Crystal record: PtAl4Ga (P4/mmm)

This crystal was modelled from PtAl4Ge (P4/mmm; itself a constructed crystal) by replacing Ge by Ga.

We optimised the atoms and lattice with plane-wave r2SCAN in our DFT code, keeping the symmetry. For comparison we relaxed it with the hybrid HSE06 (our DFT code).

Computing times, on virtual CPUs of a shared Intel Xeon server
Method | k-points | One run
r2SCAN (our DFT code) | 9×9×6 | 58 s on 1 CPU
r2SCAN+rVV10 (VASP) | 9×9×6 | not given
mBEEF (VASP) | 9×9×6 | not given
HSE06 (our DFT code) | 7×7×5 | 74 s on 2 CPUs
HSE12s (our DFT code) | 7×7×5 | 82 s on 2 CPUs
One run is the wall time to compute the 6-atom cell from scratch, at fixed geometry with those k-points, plus any analysis of its bands, orbitals and charges, which differs between methods.

The plasma energy is the unscreened one, from the bands' slopes on the Fermi surface, which was sampled on a fine grid of its own, and not on the k-mesh. It is not the plasmon's energy, which is shifted by transitions between bands. Among metals that have been measured, Drude fits to optical data mostly come within 10% of such values for simple and noble metals. They are up to about 40% lower for transition metals and their compounds, and lower still for strongly correlated ones. The mean over directions is a root mean square. Spin-orbit coupling can matter with Pt: in tests on metals with 5d elements, it lowered the plasma energy by 5% typically and 17% at most. The product ρλ of resistivity and mean free path follows from the Fermi surface alone, which was sampled on a fine grid of its own, and not on the k-mesh. It assumes one mean free path λ for all electrons, and gives neither ρ nor λ by itself. The smaller it is, the less resistivity a thin film's or wire's surfaces add. As a guide to real films it is rough: among metals that have been measured, fits to resistivity against thickness match it for some, and are larger for most, at times tenfold. The mean over directions is a harmonic one. Spin-orbit coupling can matter with Pt: in tests on W and Pt, it raised ρλ by 10 to 25%. HSE06 tends to make a metal's bands too wide and its moments too large, so a GGA is often nearer to measurement.

The crystal is tetragonal (P4/mmm). Its primitive cell in fractional coordinates:
a, b, c = 4.194, 4.194, 6.018 Å; α, β, γ = 90°, 90°, 90°
Al 0 0.5 0.2365
Al 0 0.5 0.7635
Al 0.5 0 0.2365
Al 0.5 0 0.7635
Ga 0.5 0.5 0.5
Pt 0 0 0

Property | Method and value
Formation energy (eV/atom) | r2SCAN gives −0.542, HSE06 gives −0.560
Volume per atom (Å³) | r2SCAN gives 17.64, HSE06 gives 17.73
Drude plasma energy (mean over directions), in eV | r2SCAN gives 5.49
Resistivity times mean free path, ρλ (mean over directions), in 10⁻¹⁶ Ω m² | r2SCAN gives 15.6

It has no band gap in r2SCAN. It has none in HSE06 or HSE12s either.

At 0 K, PBEsol in our DFT code finds an imaginary vibration in a supercell of 864 atoms, which may only come from too few k-points, though HSE06 finds no imaginary vibration at the zone centre.